Crystal record: Fr2RbBiF6 (Fm-3m)

The starting structure is a guess, made by putting other elements into another crystal's structure, with its cell estimated from like compounds, by learned potentials and a fit to DFT's volumes.

How was it computed?
Our DFT code relaxed the cell in HSE06, with our DFT code's soft PAW datasets, plane waves to 480 eV, Gaussian smearing of 0.02 eV, and energies, forces and stresses corrected to twice the k-points along each axis by r2SCAN's change. A copy was also relaxed with r2SCAN (our DFT code) and the machine-learned potential PET-MAD-S 1.6.

Computing times, on virtual CPUs of a shared Intel Xeon server
Method | k-points | One run
HSE06 (our DFT code) | 3×3×3 | 76 s on 2 CPUs
r2SCAN (our DFT code) | 5×5×5 | 59 s on 1 CPU
LAK (VASP) | 5×5×5 | not given
HSE12 (our DFT code) | 3×3×3 | 74 s on 2 CPUs
PET-MAD-S 1.6 | n/a | under 1 s on 1 CPU
One run is the wall time to compute the 10-atom cell from scratch, at fixed geometry with those k-points, plus any analysis of its bands, orbitals and charges, which differs between methods. Semilocal runs correct the energies, forces and stresses of HSE06 (our DFT code) and HSE12 (our DFT code) for a coarse k-mesh, and a single run's time leaves them out.

Spin-orbit coupling is left out of the properties listed below, though the crystal holds Bi.

Where are the atoms?
The crystal is cubic (Fm-3m). Its primitive cell in JSON:
{"lattice_angstrom": [[0.0, 4.9736, 4.9736], [4.9736, 0.0, 4.9736], [4.9736, 4.9736, 0.0]], "species": ["F", "F", "F", "F", "F", "F", "Rb", "Bi", "Fr", "Fr"], "fractional": [[0.7271, 0.2729, 0.2729], [0.2729, 0.7271, 0.7271], [0.2729, 0.7271, 0.2729], [0.7271, 0.2729, 0.7271], [0.2729, 0.2729, 0.7271], [0.7271, 0.7271, 0.2729], [0.0, 0.0, 0.0], [0.5, 0.5, 0.5], [0.25, 0.25, 0.25], [0.75, 0.75, 0.75]]}

What does the calculation predict?
Property | HSE06 | r2SCAN | PET-MAD-S 1.6
Band gap (eV) | 5.93 | 5.15 | n/a
Formation energy (eV/atom) | −2.661 | −2.808 | −2.847
Volume per atom (Å³) | 24.61 | 23.95 | 24.02
Bulk modulus (GPa) | n/a | n/a | 31

In HSE06 the gap is indirect.

What is known of its stability?
At 0 K, HSE06 finds it unstable, with imaginary vibration at the zone centre (down to 64i cm⁻¹).